Relaxed surfaces of LaRu2AsN (Cmcm)

Miller indices refer to the conventional cell with roughly a = 3.9 Å, b = 11.3 Å, c = 7.3 Å. A slab's termination, or an adsorbate's site, needn't be the most stable one. Unless it was free, the lattice is the bulk crystal's, which may come from another functional.

A (112) slab (8 As, 8 La, 8 N and 16 Ru atoms), relaxed in r2SCAN:
40
Lattice="5.9984 0 0 2.5608 10.3861 0 0 0 24.8145" pbc="T T F"
As 1.562 0.377 7.989
Ru 2.937 2.422 8.189
La 4.882 5.111 8.376
N 5.993 7.56 8.413
N 4.738 2.429 8.466
Ru 4.304 8.326 8.588
La 7.115 10.049 8.568
Ru 1.727 6.935 8.843
As 1.819 4.44 9.055
Ru 6.412 2.245 9.22
Ru 1.689 0.014 10.47
As 2.879 8.242 10.562
Ru 2.959 5.712 10.95
La 3.572 2.565 11.025
N 4.731 5.032 10.991
N 6.018 10.236 11.075
Ru 6.48 4.314 11.202
La 5.835 7.499 11.2
As 0.536 1.848 11.728
Ru 7.744 10.071 11.822
Ru 2.973 7.693 12.993
As 1.622 5.53 13.086
Ru 1.676 3.065 13.613
La 4.881 10.266 13.614
N 4.699 7.528 13.74
N 3.425 2.346 13.824
La 4.584 4.813 13.789
Ru 5.197 1.667 13.865
Ru 6.467 7.365 14.345
As 7.837 9.522 14.252
Ru 1.744 5.134 15.594
As 6.336 2.939 15.76
Ru 0.43 0.444 15.971
La 3.601 7.716 16.247
Ru 6.412 9.438 16.226
N 3.418 4.949 16.349
La 3.274 2.267 16.439
N 4.724 10.205 16.402
Ru 5.218 4.956 16.625
As 6.594 7.001 16.825

A (111) slab (8 As, 8 La, 8 N and 16 Ru atoms), relaxed in r2SCAN with the first 14 atoms held:
40
Lattice="5.9984 0 0 1.2804 8.1675 0 0 0 28.58" pbc="T T F"
Ru 6.465 7.44 12.163
La 3.592 5.666 12.472
Ru 1.691 3.064 12.738
N 3.438 3.128 13.448
As 6.537 5.204 13.38
As 0.338 1.051 13.515
Ru 5.184 3.191 14.157
La 3.284 0.589 14.423
Ru 1.691 6.982 14.732
N 3.438 6.371 15.098
Ru 5.184 5.76 15.465
La 2.311 3.986 15.774
Ru 0.41 1.384 16.039
As 5.257 3.524 16.681
La 5.852 3.635 7.918
N 4.716 1.449 8.346
Ru 3.018 2.242 8.491
Ru 0.502 1.043 9.025
La 4.897 7.442 9.193
Ru 3.047 4.701 9.509
N 4.809 4.904 9.973
As 1.86 6.888 9.988
As 1.586 2.786 10.323
Ru 6.517 4.93 10.77
La 4.574 2.285 11.144
Ru 1.676 0.469 11.461
N 4.731 8.057 11.741
N 2.133 1.47 16.798
As 6.332 7.537 16.814
Ru 3.906 1.512 17.414
La 3.245 7.048 17.747
Ru 6.399 5.267 18.048
N 2.125 4.649 18.392
Ru 3.858 4.064 18.723
La 0.968 2.381 19.135
Ru 6.423 7.89 19.296
As 3.902 1.788 19.887
As 5.045 5.851 20.043
N 2.107 8.028 19.99
Ru 3.873 7.965 20.404

A (110) slab (6 As, 6 La, 6 N and 12 Ru atoms), relaxed in r2SCAN:
30
Lattice="5.9984 0 0 0 7.2792 0 0 0 27.0888" pbc="T T F"
La 4.923 1.82 8.068
As 1.856 1.82 8.824
Ru 3.058 4.036 9.452
Ru 3.058 6.883 9.452
N 4.817 0.048 9.777
N 4.817 3.592 9.777
Ru 0.534 0.384 10.447
Ru 0.534 3.256 10.447
As 1.538 5.459 10.823
La 3.591 1.82 11.542
La 4.591 5.459 11.792
As 0.554 1.82 12.537
Ru 1.695 4.031 12.965
Ru 1.695 6.887 12.965
N 3.438 0 13.544
N 3.438 3.64 13.544
Ru 5.18 0.392 14.124
Ru 5.18 3.248 14.124
As 0.322 5.459 14.552
La 2.285 1.82 15.297
La 3.284 5.459 15.546
As 5.338 1.82 16.266
Ru 0.343 4.023 16.642
Ru 0.343 6.895 16.642
N 2.058 3.687 17.312
N 2.058 7.231 17.312
Ru 3.817 0.396 17.637
Ru 3.817 3.244 17.637
As 5.019 5.459 18.264
La 1.952 5.459 19.021
